Relaxed structures from a DFT study of Al(CH3CH(CH2)CH3)2(iPr-amd) adsorbed on Al-terminated θ-CuAl2(001)

They can include metastable forms and reference structures, such as a clean host or a free molecule. Learned potentials proposed many of the starting structures, and made any amorphous part.

A slab (Al81C16Cu30H35N2), relaxed in rev-vdW-DF2 with the first 60 atoms held:
164
Lattice="13.5152 0 0 0 13.5152 0 0 0 30" pbc="T T F"
Al 2.275 0.068 6
Al 5.474 0.428 6
Al 13.447 2.275 6
Al 3.131 2.635 6
Al 7.681 2.771 6
Al 10.88 3.131 6
Al 5.338 4.978 6
Al 8.537 5.338 6
Al 13.087 5.474 6
Al 2.771 5.834 6
Al 10.744 7.681 6
Al 0.428 8.041 6
Al 4.978 8.177 6
Al 8.177 8.537 6
Al 2.635 10.384 6
Al 5.834 10.744 6
Al 10.384 10.88 6
Al 0.068 11.24 6
Al 8.041 13.087 6
Al 11.24 13.447 6
Cu 0 0 7.218
Cu 9.461 1.352 7.218
Cu 5.406 2.703 7.218
Cu 1.352 4.055 7.218
Cu 10.812 5.406 7.218
Cu 6.758 6.758 7.218
Cu 2.703 8.109 7.218
Cu 12.164 9.461 7.218
Cu 8.109 10.812 7.218
Cu 4.055 12.164 7.218
Al 3.987 0.924 8.435
Al 7.186 1.284 8.435
Al 11.736 1.419 8.435
Al 1.419 1.779 8.435
Al 9.393 3.627 8.435
Al 12.591 3.987 8.435
Al 3.627 4.122 8.435
Al 6.826 4.482 8.435
Al 1.284 6.33 8.435
Al 4.482 6.69 8.435
Al 9.033 6.826 8.435
Al 12.232 7.186 8.435
Al 6.69 9.033 8.435
Al 9.889 9.393 8.435
Al 0.924 9.529 8.435
Al 4.122 9.889 8.435
Al 12.096 11.736 8.435
Al 1.779 12.096 8.435
Al 6.33 12.232 8.435
Al 9.529 12.591 8.435
Cu 0 0 9.653
Cu 9.461 1.352 9.653
Cu 5.406 2.703 9.653
Cu 1.352 4.055 9.653
Cu 10.812 5.406 9.653
Cu 6.758 6.758 9.653
Cu 2.703 8.109 9.653
Cu 12.164 9.461 9.653
Cu 8.109 10.812 9.653
Cu 4.055 12.164 9.653
Al 2.285 0.085 10.81
Al 5.494 0.42 10.793
Al 13.432 2.279 10.818
Al 3.127 2.615 10.809
Al 7.689 2.782 10.816
Al 10.898 3.122 10.808
Al 5.32 4.987 10.808
Al 8.534 5.318 10.81
Al 13.094 5.489 10.811
Al 2.788 5.827 10.81
Al 10.726 7.686 10.808
Al 0.42 8.021 10.808
Al 4.982 8.195 10.803
Al 8.197 8.528 10.808
Al 2.618 10.387 10.809
Al 5.824 10.722 10.806
Al 10.392 10.898 10.806
Al 0.086 11.233 10.809
Al 8.018 13.092 10.803
Al 11.235 13.429 10.809
Cu 0.003 0.003 12.127
Cu 9.454 1.347 12.123
Cu 5.411 2.707 12.12
Cu 1.352 4.05 12.126
Cu 10.814 5.405 12.121
Cu 6.762 6.758 12.121
Cu 2.698 8.103 12.119
Cu 12.164 9.46 12.121
Cu 8.103 10.807 12.121
Cu 4.056 12.155 12.122
Al 3.986 0.919 13.086
Al 7.152 1.195 13.059
Al 11.739 1.457 13.086
Al 1.495 1.758 13.079
Al 9.367 3.631 13.093
Al 12.578 3.942 13.085
Al 3.644 4.182 13.067
Al 6.885 4.472 13.066
Al 1.236 6.338 13.083
Al 4.48 6.669 13.094
Al 9.049 6.865 13.086
Al 12.267 7.176 13.085
Al 6.643 9.036 13.072
Al 9.88 9.35 13.076
Al 0.933 9.563 13.085
Al 4.159 9.864 13.079
Al 12.062 11.745 13.088
Al 1.765 12.045 13.073
Al 6.325 12.228 13.111
Al 9.577 12.571 13.063
H 7.233 9.547 15.295
H 7.136 12.018 15.36
H 5.521 11.314 15.661
H 9.283 0.048 15.906
H 8.24 2.303 15.918
H 4.609 2.912 15.858
H 6.344 3.329 15.916
H 3.219 12.394 15.866
H 9.229 10.784 16.104
C 6.536 11.432 16.095
H 3.237 1.339 16.176
C 7.178 10.062 16.296
C 5.516 2.875 16.478
H 10.409 1.266 16.556
C 9.459 0.745 16.742
H 1.745 12.938 16.713
H 5.309 9.047 16.767
C 8.622 10.166 16.787
C 2.838 12.845 16.797
C 5.838 1.47 16.881
C 8.308 1.739 16.874
H 9.095 9.173 16.853
C 3.483 0.693 17.043
N 4.925 0.516 17.118
N 7.075 0.991 17.079
C 6.324 9.155 17.183
H 6.767 8.15 17.266
H 5.336 3.49 17.374
H 3.06 12.156 17.629
Al 6.335 12.771 17.577
H 9.564 0.153 17.667
H 9.507 3.296 17.809
H 8.666 10.629 17.787
C 8.577 2.741 18.003
H 7.761 3.47 18.101
H 1.832 1.492 18.216
H 6.231 9.571 18.199
C 2.92 1.349 18.308
H 3.379 2.332 18.49
H 8.68 2.213 18.963
H 3.116 0.715 19.186
H 7.204 11.351 19.51
C 6.538 12.234 19.476
H 5.912 1.448 19.659
H 5.561 11.856 19.843
H 8.018 0.171 20.084
C 7.062 13.285 20.474
C 6.092 0.945 20.62
H 5.119 0.59 21
H 6.474 1.694 21.331
H 8.076 11.841 21.764
C 7.352 12.665 21.846
H 6.427 12.255 22.283
H 7.758 13.409 22.551

A slab (Al81C16Cu30H35N2), relaxed in rev-vdW-DF2 with the first 60 atoms held:
164
Lattice="13.5152 0 0 0 13.5152 0 0 0 30" pbc="T T F"
Al 2.275 0.068 6
Al 5.474 0.428 6
Al 13.447 2.275 6
Al 3.131 2.635 6
Al 7.681 2.771 6
Al 10.88 3.131 6
Al 5.338 4.978 6
Al 8.537 5.338 6
Al 13.087 5.474 6
Al 2.771 5.834 6
Al 10.744 7.681 6
Al 0.428 8.041 6
Al 4.978 8.177 6
Al 8.177 8.537 6
Al 2.635 10.384 6
Al 5.834 10.744 6
Al 10.384 10.88 6
Al 0.068 11.24 6
Al 8.041 13.087 6
Al 11.24 13.447 6
Cu 0 0 7.218
Cu 9.461 1.352 7.218
Cu 5.406 2.703 7.218
Cu 1.352 4.055 7.218
Cu 10.812 5.406 7.218
Cu 6.758 6.758 7.218
Cu 2.703 8.109 7.218
Cu 12.164 9.461 7.218
Cu 8.109 10.812 7.218
Cu 4.055 12.164 7.218
Al 3.987 0.924 8.435
Al 7.186 1.284 8.435
Al 11.736 1.419 8.435
Al 1.419 1.779 8.435
Al 9.393 3.627 8.435
Al 12.591 3.987 8.435
Al 3.627 4.122 8.435
Al 6.826 4.482 8.435
Al 1.284 6.33 8.435
Al 4.482 6.69 8.435
Al 9.033 6.826 8.435
Al 12.232 7.186 8.435
Al 6.69 9.033 8.435
Al 9.889 9.393 8.435
Al 0.924 9.529 8.435
Al 4.122 9.889 8.435
Al 12.096 11.736 8.435
Al 1.779 12.096 8.435
Al 6.33 12.232 8.435
Al 9.529 12.591 8.435
Cu 0 0 9.653
Cu 9.461 1.352 9.653
Cu 5.406 2.703 9.653
Cu 1.352 4.055 9.653
Cu 10.812 5.406 9.653
Cu 6.758 6.758 9.653
Cu 2.703 8.109 9.653
Cu 12.164 9.461 9.653
Cu 8.109 10.812 9.653
Cu 4.055 12.164 9.653
Al 2.281 0.086 10.808
Al 5.485 0.424 10.816
Al 13.427 2.282 10.807
Al 3.121 2.615 10.808
Al 7.687 2.787 10.809
Al 10.901 3.122 10.803
Al 5.326 4.982 10.81
Al 8.532 5.316 10.81
Al 13.091 5.488 10.815
Al 2.797 5.825 10.798
Al 10.73 7.688 10.807
Al 0.418 8.02 10.796
Al 4.99 8.198 10.807
Al 8.196 8.531 10.807
Al 2.62 10.395 10.81
Al 5.827 10.73 10.813
Al 10.392 10.906 10.803
Al 0.088 11.238 10.809
Al 8.018 13.096 10.807
Al 11.235 13.437 10.814
Cu -0.001 0.004 12.123
Cu 9.458 1.348 12.118
Cu 5.403 2.701 12.124
Cu 1.344 4.059 12.122
Cu 10.818 5.404 12.132
Cu 6.761 6.755 12.124
Cu 2.715 8.115 12.114
Cu 12.166 9.467 12.118
Cu 8.105 10.815 12.119
Cu 4.053 12.168 12.126
Al 1.241 6.366 13.046
Al 3.92 0.943 13.081
Al 7.175 1.247 13.086
Al 11.745 1.476 13.074
Al 1.438 1.779 13.093
Al 9.359 3.628 13.081
Al 12.582 3.954 13.112
Al 3.634 4.164 13.075
Al 6.872 4.465 13.084
Al 4.474 6.643 13.072
Al 9.048 6.876 13.07
Al 12.271 7.185 13.08
Al 6.652 9.042 13.086
Al 9.876 9.359 13.066
Al 0.945 9.575 13.062
Al 4.166 9.882 13.088
Al 12.052 11.753 13.079
Al 1.768 12.068 13.095
Al 6.341 12.278 13.084
Al 9.564 12.58 13.084
H 0.144 4.888 15.23
H 0.664 2.494 15.252
H 12.229 4.012 15.846
H 10.042 5.257 15.831
H 2.595 6.507 15.847
H 1.499 8.733 15.833
H 11.379 9.322 15.844
H 2.517 4.024 15.934
H 13.108 9.76 15.877
C 13.28 4.279 16.084
H 10.044 7.718 16.119
C 0.607 3.014 16.25
C 12.296 9.288 16.448
H 3.693 7.761 16.476
C 2.05 3.324 16.648
H 2.665 2.41 16.672
H 8.566 5.793 16.674
C 2.757 7.218 16.673
H 12.458 1.742 16.848
C 9.659 5.711 16.758
C 12.639 7.882 16.832
C 1.583 8.185 16.798
C 10.292 7.081 16.993
N 0.367 7.413 17.014
N 11.736 6.918 17.07
C 13.467 2.01 17.198
H 0.546 1.084 17.267
H 12.123 9.891 17.355
Al 13.158 5.673 17.527
H 2.094 3.788 17.648
H 9.888 5.031 17.596
H 2.882 6.64 17.604
H 2.75 9.787 17.696
C 1.836 9.211 17.909
H 1.004 9.922 18.005
H 13.372 2.428 18.213
H 8.63 7.873 18.154
C 9.719 7.743 18.251
H 10.166 8.733 18.425
H 1.962 8.701 18.876
H 9.919 7.12 19.136
C 13.415 5.167 19.428
H 0.599 4.31 19.456
H 12.69 7.871 19.602
H 12.459 4.756 19.817
H 1.335 6.68 19.989
C 0.404 6.246 20.405
C 12.908 7.384 20.563
H 11.957 6.996 20.964
H 13.274 8.154 21.26
H 1.506 4.857 21.684
C 0.75 5.652 21.775
H 13.368 5.207 22.237
H 1.141 6.417 22.465

A slab (Al81C16Cu30H35N2), relaxed in rev-vdW-DF2 with the first 60 atoms held:
164
Lattice="13.5152 0 0 0 13.5152 0 0 0 30" pbc="T T F"
Al 2.275 0.068 6
Al 5.474 0.428 6
Al 13.447 2.275 6
Al 3.131 2.635 6
Al 7.681 2.771 6
Al 10.88 3.131 6
Al 5.338 4.978 6
Al 8.537 5.338 6
Al 13.087 5.474 6
Al 2.771 5.834 6
Al 10.744 7.681 6
Al 0.428 8.041 6
Al 4.978 8.177 6
Al 8.177 8.537 6
Al 2.635 10.384 6
Al 5.834 10.744 6
Al 10.384 10.88 6
Al 0.068 11.24 6
Al 8.041 13.087 6
Al 11.24 13.447 6
Cu 0 0 7.218
Cu 9.461 1.352 7.218
Cu 5.406 2.703 7.218
Cu 1.352 4.055 7.218
Cu 10.812 5.406 7.218
Cu 6.758 6.758 7.218
Cu 2.703 8.109 7.218
Cu 12.164 9.461 7.218
Cu 8.109 10.812 7.218
Cu 4.055 12.164 7.218
Al 3.987 0.924 8.435
Al 7.186 1.284 8.435
Al 11.736 1.419 8.435
Al 1.419 1.779 8.435
Al 9.393 3.627 8.435
Al 12.591 3.987 8.435
Al 3.627 4.122 8.435
Al 6.826 4.482 8.435
Al 1.284 6.33 8.435
Al 4.482 6.69 8.435
Al 9.033 6.826 8.435
Al 12.232 7.186 8.435
Al 6.69 9.033 8.435
Al 9.889 9.393 8.435
Al 0.924 9.529 8.435
Al 4.122 9.889 8.435
Al 12.096 11.736 8.435
Al 1.779 12.096 8.435
Al 6.33 12.232 8.435
Al 9.529 12.591 8.435
Cu 0 0 9.653
Cu 9.461 1.352 9.653
Cu 5.406 2.703 9.653
Cu 1.352 4.055 9.653
Cu 10.812 5.406 9.653
Cu 6.758 6.758 9.653
Cu 2.703 8.109 9.653
Cu 12.164 9.461 9.653
Cu 8.109 10.812 9.653
Cu 4.055 12.164 9.653
Al 13.128 5.539 10.742
Al 2.274 0.104 10.824
Al 5.479 0.431 10.818
Al 13.436 2.279 10.786
Al 3.117 2.658 10.828
Al 7.689 2.799 10.812
Al 10.893 3.118 10.799
Al 5.286 5.015 10.773
Al 8.536 5.338 10.814
Al 2.751 5.871 10.832
Al 0.476 8.082 10.845
Al 4.975 8.177 10.831
Al 8.213 8.525 10.796
Al 2.602 10.373 10.79
Al 5.823 10.726 10.789
Al 10.409 10.889 10.818
Al 0.08 11.209 10.769
Al 8.019 13.098 10.82
Al 11.24 13.426 10.805
Al 10.759 7.677 10.851
Cu 9.446 1.354 12.128
Cu 5.404 2.726 12.121
Cu 10.86 5.432 12.142
Cu 6.711 6.779 12.145
Cu 2.75 8.132 12.132
Cu 12.182 9.417 12.128
Cu 8.138 10.839 12.12
Cu 4.014 12.206 12.125
Cu 0.018 13.505 12.121
Cu 1.354 4.177 12.172
Al 1.677 11.845 12.949
Al 12.562 3.856 12.976
Al 3.714 4.326 12.984
Al 6.873 4.487 13.048
Al 12.601 7.048 12.982
Al 6.65 9.107 13.011
Al 3.904 0.991 13.081
Al 7.145 1.226 13.074
Al 11.731 1.383 13.108
Al 1.417 1.833 13.075
Al 9.368 3.659 13.08
Al 9.042 6.862 13.09
Al 9.883 9.346 13.091
Al 4.168 9.944 13.056
Al 12.136 11.688 13.109
Al 6.308 12.246 13.093
Al 9.651 12.572 13.062
Al 4.516 6.879 13.388
Al 0.839 9.27 13.402
Al 1.709 6.425 13.607
H 6.494 7.065 14.991
H 13.355 4.843 15.114
H 1.921 3.719 15.396
N 4.494 6.956 15.393
H 2.391 12.292 15.377
H 3.519 9.847 15.615
N 2.159 6.557 15.65
C 5.899 7.05 15.923
Al 1.296 8.66 15.932
H 12.919 6.341 15.975
H 6.027 4.884 16.144
C 13.444 5.384 16.07
H 5.891 9.224 16.062
C 3.461 6.721 16.169
H 0.911 11.768 16.227
H 12.316 8.419 16.269
C 2.054 4.148 16.401
C 1.945 12.128 16.374
C 1.389 5.528 16.477
C 2.905 9.74 16.539
H 3.132 4.17 16.612
C 6.257 8.359 16.633
C 6.372 5.793 16.662
H 7.473 5.779 16.654
H 7.355 8.427 16.687
H 12.928 4.775 16.829
H 1.893 13.111 16.87
C 13.109 8.636 17.013
H 1.579 3.464 17.122
H 3.542 9.145 17.215
H 12.982 9.722 17.221
C 2.776 11.137 17.188
H 3.8 11.561 17.253
H 1.389 5.874 17.521
H 6.049 5.743 17.71
C 3.612 6.654 17.674
H 5.872 8.438 17.659
H 10.659 7.637 17.842
H 3.686 5.618 18.035
H 4.504 7.188 18.002
H 12.967 6.789 18.138
H 2.747 7.118 18.166
C 12.783 7.864 18.307
H 1.181 10.746 18.619
C 2.235 11.059 18.616
C 11.297 8.004 18.663
H 11.041 9.062 18.835
H 2.294 12.04 19.112
H 2.802 10.337 19.226
H 1.206 8.23 19.271
C 0.13 8.286 19.498
H 11.041 7.44 19.575
H 13.429 9.326 19.789
H 13.447 7.648 20.373

A slab (Al81C16Cu30H35N2), relaxed in rev-vdW-DF2 with the first 60 atoms held:
164
Lattice="13.5152 0 0 0 13.5152 0 0 0 30" pbc="T T F"
Al 2.275 0.068 6
Al 5.474 0.428 6
Al 13.447 2.275 6
Al 3.131 2.635 6
Al 7.681 2.771 6
Al 10.88 3.131 6
Al 5.338 4.978 6
Al 8.537 5.338 6
Al 13.087 5.474 6
Al 2.771 5.834 6
Al 10.744 7.681 6
Al 0.428 8.041 6
Al 4.978 8.177 6
Al 8.177 8.537 6
Al 2.635 10.384 6
Al 5.834 10.744 6
Al 10.384 10.88 6
Al 0.068 11.24 6
Al 8.041 13.087 6
Al 11.24 13.447 6
Cu 0 0 7.218
Cu 9.461 1.352 7.218
Cu 5.406 2.703 7.218
Cu 1.352 4.055 7.218
Cu 10.812 5.406 7.218
Cu 6.758 6.758 7.218
Cu 2.703 8.109 7.218
Cu 12.164 9.461 7.218
Cu 8.109 10.812 7.218
Cu 4.055 12.164 7.218
Al 3.987 0.924 8.435
Al 7.186 1.284 8.435
Al 11.736 1.419 8.435
Al 1.419 1.779 8.435
Al 9.393 3.627 8.435
Al 12.591 3.987 8.435
Al 3.627 4.122 8.435
Al 6.826 4.482 8.435
Al 1.284 6.33 8.435
Al 4.482 6.69 8.435
Al 9.033 6.826 8.435
Al 12.232 7.186 8.435
Al 6.69 9.033 8.435
Al 9.889 9.393 8.435
Al 0.924 9.529 8.435
Al 4.122 9.889 8.435
Al 12.096 11.736 8.435
Al 1.779 12.096 8.435
Al 6.33 12.232 8.435
Al 9.529 12.591 8.435
Cu 0 0 9.653
Cu 9.461 1.352 9.653
Cu 5.406 2.703 9.653
Cu 1.352 4.055 9.653
Cu 10.812 5.406 9.653
Cu 6.758 6.758 9.653
Cu 2.703 8.109 9.653
Cu 12.164 9.461 9.653
Cu 8.109 10.812 9.653
Cu 4.055 12.164 9.653
Al 2.281 0.087 10.812
Al 5.49 0.418 10.807
Al 13.429 2.287 10.804
Al 3.128 2.617 10.807
Al 7.693 2.792 10.809
Al 10.904 3.125 10.791
Al 5.327 4.983 10.816
Al 8.534 5.322 10.809
Al 13.096 5.496 10.804
Al 2.797 5.826 10.805
Al 10.73 7.691 10.809
Al 0.422 8.026 10.803
Al 4.986 8.19 10.814
Al 8.196 8.53 10.808
Al 2.616 10.39 10.813
Al 5.825 10.723 10.807
Al 10.393 10.904 10.808
Al 0.085 11.236 10.809
Al 8.024 13.091 10.806
Al 11.236 13.439 10.819
Cu 13.512 0.01 12.126
Cu 9.461 1.352 12.123
Cu 5.414 2.703 12.123
Cu 1.355 4.062 12.117
Cu 10.825 5.414 12.121
Cu 6.761 6.755 12.126
Cu 2.709 8.11 12.125
Cu 12.164 9.47 12.119
Cu 8.109 10.809 12.118
Cu 4.048 12.163 12.123
Al 3.953 0.936 13.086
Al 7.168 1.217 13.057
Al 11.755 1.522 13.056
Al 1.472 1.775 13.071
Al 9.389 3.641 13.075
Al 12.607 3.991 13.115
Al 3.641 4.151 13.087
Al 6.893 4.465 13.082
Al 1.248 6.348 13.066
Al 4.473 6.637 13.085
Al 9.049 6.872 13.077
Al 12.285 7.189 13.072
Al 6.653 9.041 13.084
Al 9.88 9.358 13.084
Al 0.93 9.559 13.09
Al 4.169 9.878 13.084
Al 12.057 11.752 13.085
Al 1.757 12.05 13.082
Al 6.333 12.251 13.088
Al 9.568 12.576 13.08
H 1.43 5.58 15.297
H 12.593 4.83 15.399
H 0.193 3.435 15.536
H 13.465 0.903 15.812
H 9.074 1.092 15.815
H 11.068 0.242 15.883
H 8.214 2.65 15.975
H 10.543 6.334 16.03
C 13.348 4.341 16.065
H 8.653 4.73 16.138
C 1.002 5.295 16.298
H 13.295 7.1 16.361
C 8.888 1.946 16.482
H 2.475 3.704 16.53
H 13.278 12.774 16.468
C 13.067 0.322 16.658
C 11.566 0.555 16.826
H 9.135 7.078 16.831
C 10.17 2.611 16.879
C 9.897 6.29 16.922
N 11.342 1.978 17.038
C 0.563 6.602 16.958
N 10.306 3.918 17.149
C 2.144 4.616 17.055
C 9.248 4.913 17.057
H 3.013 5.286 17.15
H 1.407 7.302 17.058
H 8.371 1.567 17.379
H 0.09 0.621 17.573
Al 12.192 3.65 17.557
H 10.516 6.511 17.808
H 11.184 12.145 17.763
H 0.155 6.419 17.966
C 11.01 13.213 17.968
H 1.827 4.325 18.07
H 9.929 13.361 18.1
H 7.503 5.615 18.155
C 8.302 4.865 18.262
H 7.829 3.877 18.363
H 11.507 13.472 18.914
H 8.854 5.075 19.19
C 12.755 3.839 19.45
H 13.426 4.714 19.528
H 10.295 2.495 19.64
H 13.4 2.972 19.705
H 11.001 4.811 20.256
C 11.66 3.963 20.527
C 10.79 2.706 20.599
H 11.408 1.829 20.857
H 10.009 2.801 21.37
C 12.257 4.27 21.905
H 12.857 5.192 21.881
H 12.92 3.449 22.225
H 11.475 4.39 22.672
